Relaxed structures from a DFT study of gaseous CH2I2; name: diiodomethane

They can include metastable forms and fragments. An ion may have rearranged or come apart. Learned potentials proposed many of the starting structures.

The neutral form of CH2I2 (1 C, 2 H and 2 I atoms, singlet), relaxed in ωB97X-D3(BJ):
5
pbc="F F F"
C 0.192 0.082 -0.063
H 0.985 -0.497 -0.522
H 0.477 1.123 0.042
I -0.157 -0.698 1.865
I -1.498 -0.01 -1.322

The cation of CH2I2 (1 C, 2 H and 2 I atoms, charge +1, doublet), relaxed in ωB97X-D3(BJ):
5
pbc="F F F"
C 0.309 0.13 -0.119
H 1.05 -0.496 -0.602
H 0.569 1.178 -0.022
I -0.328 -0.688 1.712
I -1.599 -0.124 -0.968

The anion of CH2I2 (1 C, 2 H and 2 I atoms, charge -1, doublet), relaxed in ωB97X-D3(BJ):
5
pbc="F F F"
C 0.038 -0.156 -0.636
H 0.583 -0.993 -1.044
H 0.023 0.101 0.42
I 0.452 0.126 3.203
I -1.096 0.923 -1.943
